Relaxed structures: Pmn21 AgCd2GaS4(010) on P-3m1 CaZn2P2(0001)

1 cell of AgCd2GaS4(010) on 4 of CaZn2P2(0001), with [001] along [1-100]; the film is strained by +4.9% and −1.6% in the plane and −1.4% along its normal. The learned potential PET-MAD placed the film on the substrate, for up to three pairs of terminations. DFT then relaxed up to 6 Å on each side of the interface, with the rest of the substrate held and the rest of the film rigid, and the same atoms of each slab alone.

The interface (8 Ag, 16 Ca, 16 Cd, 8 Ga, 32 P, 32 S and 32 Zn atoms), relaxed in r2SCAN+rVV10:
144
Lattice="0 6.9347 0 -8.0074 0 0 0 0 67.2" pbc="T T F"
Zn -6.007 1.157 7.544
Zn -2.003 1.157 7.544
Zn -4.005 4.624 7.544
Zn -0.002 4.624 7.544
P -4.006 2.312 7.901
P -0.003 2.312 7.901
P -6.008 5.779 7.901
P -2.005 5.779 7.901
Ca -4.005 0 9.813
Ca -0.001 0 9.813
Ca -6.006 3.467 9.813
Ca -2.003 3.467 9.813
P -6.006 1.155 11.583
P -2.002 1.155 11.583
P -4.004 4.622 11.583
P 0 4.622 11.583
Zn -4.004 2.312 12.28
Zn 0 2.312 12.28
Zn -6.006 5.779 12.28
Zn -2.002 5.779 12.28
Zn -6.006 1.156 14.088
Zn -2.002 1.156 14.088
Zn -4.004 4.623 14.088
Zn 0 4.623 14.088
P -4.004 2.312 14.792
P 0 2.312 14.792
P -6.006 5.779 14.792
P -2.002 5.779 14.792
Ca -4.004 0 16.579
Ca 0 0 16.579
Ca -6.006 3.467 16.579
Ca -2.002 3.467 16.579
P -6.006 1.156 18.365
P -2.002 1.156 18.365
P -4.004 4.623 18.365
P 0 4.623 18.365
Zn -4.004 2.312 19.07
Zn 0 2.312 19.07
Zn -6.006 5.779 19.07
Zn -2.002 5.779 19.07
Zn -6.006 1.156 20.878
Zn -2.002 1.156 20.878
Zn -4.004 4.623 20.878
Zn 0 4.623 20.878
P -4.004 2.312 21.583
P 0 2.312 21.583
P -6.006 5.779 21.583
P -2.002 5.779 21.583
Ca -4.004 0 23.369
Ca 0 0 23.369
Ca -6.006 3.467 23.369
Ca -2.002 3.467 23.369
P -6.006 1.156 25.156
P -2.002 1.156 25.156
P -4.004 4.623 25.156
P 0 4.623 25.156
Zn -4.004 2.312 25.86
Zn 0 2.312 25.86
Zn -6.006 5.779 25.86
Zn -2.002 5.779 25.86
Zn -6.006 1.156 27.668
Zn -2.002 1.156 27.668
Zn -4.004 4.623 27.668
Zn 0 4.623 27.668
P -4.004 2.32 28.366
P 0 2.32 28.366
P -6.006 5.765 28.373
P -2.002 5.764 28.376
Ca -4.006 0.035 30.108
Ca 0 0.035 30.108
Ca -6.006 3.439 30.17
Ca -2.003 3.422 30.169
P -6.007 1.149 31.841
P -2.004 1.158 31.906
P -4.002 4.617 32.099
P -0.006 4.617 32.099
Zn -2.004 5.842 32.331
Zn -6.008 5.857 32.417
Zn -7.987 2.156 32.644
Zn -4.027 2.157 32.645
Cd -4.005 4.788 34.746
Cd -0.008 4.787 34.746
S -7.943 2.24 34.987
S -4.076 2.241 34.988
S -6.011 6.052 35.662
Ga -6.01 1.431 35.811
S -2.006 5.68 36.019
Ag -2.006 1.252 36.078
Ag -6.014 4.763 37.932
S -6.01 2.203 37.964
Ga -2.006 4.867 38.171
S -2.006 2.579 38.29
S -3.902 5.685 39.144
S -0.113 5.687 39.148
Cd -4 1.306 39.182
Cd -0.012 1.308 39.184
Cd -4.019 4.801 41.548
S -7.886 2.231 41.557
S -4.123 2.226 41.558
Cd 0 4.805 41.555
Ga -6.005 1.397 42.556
S -6.013 6.021 42.556
Ag -1.997 1.312 42.694
S -2.017 5.678 42.836
S -6.022 2.213 44.687
Ag -5.996 4.779 44.831
S -2.008 2.555 44.971
Ga -1.998 4.866 44.968
Cd -4.006 1.339 45.968
Cd -0.015 1.332 45.977
S -3.88 5.699 45.968
S -0.117 5.694 45.968
S -7.886 2.231 48.362
S -4.123 2.226 48.363
Cd -4.019 4.801 48.353
Cd 0 4.805 48.36
Ga -6.005 1.397 49.361
S -6.013 6.021 49.36
Ag -1.997 1.312 49.499
S -2.017 5.678 49.641
S -6.022 2.213 51.492
Ag -5.996 4.779 51.636
S -2.008 2.555 51.776
Ga -1.998 4.866 51.773
Cd -4.006 1.339 52.773
Cd -0.015 1.332 52.782
S -3.88 5.699 52.772
S -0.117 5.694 52.772
S -7.886 2.231 55.166
S -4.123 2.226 55.167
Cd -4.019 4.801 55.157
Cd 0 4.805 55.165
Ga -6.006 1.403 56.131
S -6.01 6.035 56.12
Ag -2.001 1.292 56.407
S -2.011 5.639 56.452
S -6.01 2.186 58.28
Ag -5.996 4.806 58.461
S -2.006 2.49 58.714
Ga -2.003 4.853 58.657
Cd -0.071 0.91 58.941
Cd -3.943 0.913 58.95
S -3.88 5.537 59.68
S -0.118 5.532 59.665

The strained slab of Pmn21 AgCd2GaS4(010) alone (8 Ag, 16 Cd, 8 Ga and 32 S atoms), relaxed in r2SCAN+rVV10:
64
Lattice="0 6.9347 0 -8.0074 0 0 0 0 38.4" pbc="T T F"
S -7.903 2.129 6.686
S -4.133 2.129 6.685
Cd -7.961 4.434 7.441
Cd -4.072 4.434 7.442
S -6.017 6.009 7.623
Ga -6.018 1.434 7.695
Ag -2.014 1.39 7.889
S -2.013 5.715 8.11
S -6.017 2.231 9.889
Ag -6.019 4.801 9.933
S -2.012 2.625 10.245
Ga -2.013 4.933 10.266
Cd -4.018 1.384 11.186
Cd -0.008 1.385 11.188
S -3.928 5.738 11.202
S -0.1 5.739 11.205
S -7.89 2.246 13.589
S -4.127 2.242 13.59
Cd -4.023 4.816 13.58
Cd -0.004 4.82 13.588
Ga -6.009 1.413 14.589
S -6.016 6.036 14.588
Ag -2.001 1.327 14.727
S -2.021 5.694 14.869
S -6.026 2.228 16.719
Ag -6 4.794 16.863
S -2.011 2.57 17.003
Ga -2.002 4.881 17
Cd -0.019 1.347 18.009
Cd -4.009 1.354 18
S -3.884 5.714 18
S -0.121 5.709 18
S -7.89 2.246 20.394
S -4.127 2.242 20.395
Cd -4.023 4.816 20.385
Cd -0.004 4.82 20.392
Ga -6.009 1.413 21.394
S -6.016 6.036 21.393
Ag -2.001 1.327 21.532
S -2.021 5.694 21.674
S -6.026 2.228 23.524
Ag -6 4.794 23.668
S -2.011 2.57 23.808
Ga -2.002 4.881 23.805
Cd -0.019 1.347 24.814
Cd -4.009 1.354 24.805
S -3.884 5.714 24.805
S -0.121 5.709 24.805
S -7.89 2.246 27.199
S -4.127 2.242 27.2
Cd -4.023 4.816 27.19
Cd -0.004 4.82 27.197
Ga -6.01 1.419 28.164
S -6.014 6.05 28.153
Ag -2.004 1.307 28.439
S -2.015 5.654 28.484
S -6.013 2.201 30.313
Ag -5.999 4.822 30.494
S -2.01 2.506 30.746
Ga -2.007 4.869 30.689
Cd -3.947 0.928 30.983
Cd -0.075 0.925 30.974
S -0.121 5.548 31.698
S -3.883 5.552 31.712
